Relaxed structures: Mn3Al2Si3

In Mn3Al2Si3, one Si atom in 12 (next to 1 Al and 6 Mn) was replaced by P or Sb. All runs used one cell of 32 atoms, in which the atoms and the lattice relaxed.

Mn3Al2Si3 (P-1), spin-polarized, relaxed in r2SCAN:
{"group": "P-1", "cell": {"a": 4.622, "b": 6.377, "c": 7.527, "alpha": 102.16, "beta": 106.63, "gamma": 100.46}, "sites": [["Al", "2i", 0.0527, 0.6485, 0.2734], ["Al", "2i", 0.4218, 0.6729, 0.0587], ["Mn", "2i", 0.0313, 0.2974, 0.4059], ["Mn", "2i", 0.1207, 0.3156, 0.0573], ["Mn", "2i", 0.36, 0.0313, 0.2319], ["Si", "2i", 0.1958, 0.9817, 0.8935], ["Si", "2i", 0.2767, 0.0459, 0.5329], ["Si", "2i", 0.4578, 0.5781, 0.6548]]}

Mn3Al2Si3 (P-1), spin-polarized, relaxed in PBEsol:
{"group": "P-1", "cell": {"a": 4.624, "b": 6.326, "c": 7.478, "alpha": 101.49, "beta": 106.55, "gamma": 100.82}, "sites": [["Al", "2i", 0.0596, 0.6515, 0.2767], ["Al", "2i", 0.4177, 0.6728, 0.0513], ["Mn", "2i", 0.0348, 0.2982, 0.4066], ["Mn", "2i", 0.1214, 0.316, 0.0573], ["Mn", "2i", 0.3579, 0.0292, 0.2293], ["Si", "2i", 0.1896, 0.9817, 0.8873], ["Si", "2i", 0.278, 0.0485, 0.5346], ["Si", "2i", 0.4556, 0.5792, 0.6536]]}

Mn3Al2Si3 (P-1), spin-polarized, relaxed in HSE06 (doubtful):
{"group": "P-1", "cell": {"a": 4.832, "b": 6.56, "c": 7.873, "alpha": 102.2, "beta": 107.82, "gamma": 99.76}, "sites": [["Al", "2i", 0.0295, 0.6497, 0.2718], ["Al", "2i", 0.4354, 0.6701, 0.0847], ["Mn", "2i", 0.012, 0.3018, 0.3957], ["Mn", "2i", 0.1088, 0.3028, 0.0542], ["Mn", "2i", 0.3598, 0.0381, 0.237], ["Si", "2i", 0.2229, 0.9779, 0.8969], ["Si", "2i", 0.2693, 0.045, 0.5317], ["Si", "2i", 0.4679, 0.5658, 0.6515]]}

P substituting for Si (next to 1 Al and 6 Mn) in Mn3Al2Si3 (P-1), 1 in 12, spin-polarized, relaxed in r2SCAN (doubtful):
32
Lattice="-3.4525 -6.2865 0.0282 2.4146 -1.9945 6.9354 -5.805 6.2965 -0.0193" pbc="T T T"
Mn -3.352 -4.433 0.357
Al -2.406 -2.188 0.407
Mn -4.559 1.897 0.364
Al -7.017 -2.204 0.523
Si -5.802 -0.044 0.785
Si -1.235 -0.047 0.793
Mn -8.193 -0.314 1.568
Mn -3.544 -0.331 1.572
Al -4.525 -2.81 1.924
Al -5.757 3.484 1.899
Si -2.202 -4.37 2.401
Si -3.389 1.911 2.386
Mn -5.72 1.038 2.848
Mn -1.099 1.036 2.858
Si -2.262 -1.179 3.242
Si -6.881 -1.113 3.239
Si -4.565 -0.746 3.648
Si 0.039 -0.81 3.671
Mn -1.133 -3.004 4.144
Mn -5.731 -2.997 4.203
Si -3.432 -3.996 4.508
Si -4.659 2.321 4.498
Al -1.074 -5.462 5.04
Al -2.223 0.776 5.041
Mn -3.428 -1.785 5.337
Mn 1.321 -1.763 5.341
Si -1.066 -1.848 6.19
P -5.686 -1.859 6.268
Al -4.412 0.209 6.472
Al 0.223 0.199 6.508
Mn -3.432 2.496 6.52
Mn -2.283 -3.816 6.556

P substituting for Si (next to 1 Al and 6 Mn) in Mn3Al2Si3 (P-1), 1 in 12, spin-polarized, relaxed in PBEsol:
32
Lattice="-3.432 -6.2202 0.0033 2.4376 -1.9668 6.8972 -5.787 6.239 -0.036" pbc="T T T"
Mn -3.341 -4.409 0.353
Al -7.002 -2.152 0.383
Al -2.411 -2.161 0.359
Mn -4.546 1.859 0.364
Si -5.744 -0.091 0.764
Si -1.193 -0.101 0.781
Mn -8.12 -0.265 1.525
Mn -3.498 -0.278 1.566
Al -4.519 -2.735 1.899
Al -5.718 3.509 1.868
Si -2.168 -4.296 2.381
Si -3.341 1.941 2.377
Mn -1.073 1.044 2.808
Mn -5.67 1.074 2.778
Si -6.839 -1.171 3.173
Si -2.237 -1.208 3.202
Si -4.541 -0.714 3.647
Si 0.063 -0.764 3.687
Mn -5.692 -2.958 4.115
Mn -1.108 -2.999 4.081
Si -3.42 -3.909 4.488
Si -4.621 2.357 4.476
Al -1.083 -5.431 4.974
Al -2.239 0.775 4.974
Mn -3.35 -1.71 5.305
Mn 1.376 -1.67 5.319
P -5.659 -1.864 6.139
Si -1.035 -1.855 6.109
Mn -2.244 -3.804 6.502
Al -4.372 0.192 6.459
Al 0.245 0.183 6.506
Mn -3.401 2.446 6.471

Sb substituting for Si (next to 1 Al and 6 Mn) in Mn3Al2Si3 (P-1), 1 in 12, spin-polarized, relaxed in r2SCAN (doubtful):
32
Lattice="-3.5111 -6.3621 0.0366 2.4388 -2.0174 7.0122 -5.8456 6.3391 -0.034" pbc="T T T"
Al -2.485 -2.207 0.449
Mn -4.627 1.838 0.403
Mn -3.463 -4.46 0.453
Al -7.122 -2.29 0.61
Si -5.794 -0.176 0.751
Si -1.2 -0.119 0.756
Mn -3.532 -0.24 1.627
Mn -8.202 -0.275 1.71
Al -4.641 -2.817 1.889
Al -5.882 3.539 1.897
Si -3.399 1.959 2.417
Si -2.274 -4.363 2.457
Mn -5.827 1.047 2.845
Mn -1.061 1.045 2.798
Si -6.976 -1.256 3.33
Si -2.263 -1.176 3.291
Si -4.598 -0.872 3.652
Si 0.05 -0.788 3.726
Mn -5.829 -3.111 4.03
Mn -1.111 -3.086 4.178
Si -3.526 -3.959 4.601
Si -4.623 2.342 4.569
Al -1.152 -5.541 5.142
Al -2.253 0.816 5.08
Mn 1.198 -1.771 5.394
Mn -3.25 -1.667 5.37
Sb -5.682 -1.977 6.211
Si -1.064 -1.982 6.286
Al -4.447 0.265 6.502
Mn -2.346 -3.929 6.608
Al 0.207 0.184 6.552
Mn -3.511 2.379 6.649

Sb substituting for Si (next to 1 Al and 6 Mn) in Mn3Al2Si3 (P-1), 1 in 12, spin-polarized, relaxed in PBEsol:
32
Lattice="-3.5125 -6.2947 0.0019 2.4448 -1.9607 6.9729 -5.8079 6.2497 -0.0264" pbc="T T T"
Mn -3.463 -4.379 0.41
Al -2.463 -2.158 0.396
Mn -4.586 1.843 0.373
Al -7.092 -2.269 0.573
Si -5.769 -0.142 0.772
Si -1.198 -0.082 0.782
Mn -8.233 -0.329 1.641
Mn -3.526 -0.281 1.587
Al -4.589 -2.759 1.903
Al -5.799 3.488 1.922
Si -2.236 -4.347 2.415
Si -3.403 1.903 2.385
Mn -5.76 1.022 2.83
Mn -1.067 1.068 2.825
Si -6.928 -1.233 3.247
Si -2.248 -1.207 3.227
Si -4.558 -0.772 3.647
Si 0.049 -0.758 3.718
Mn -5.825 -3.124 3.991
Mn -1.14 -3.039 4.139
Si -3.501 -3.914 4.54
Si -4.634 2.314 4.523
Al -1.141 -5.474 5.044
Al -2.245 0.779 5.038
Mn -3.245 -1.663 5.329
Mn 1.247 -1.73 5.358
Sb -5.654 -1.923 6.122
Si -1.047 -1.898 6.204
Al 0.216 0.204 6.514
Mn -2.314 -3.859 6.562
Al -4.388 0.25 6.566
Mn -3.468 2.38 6.593
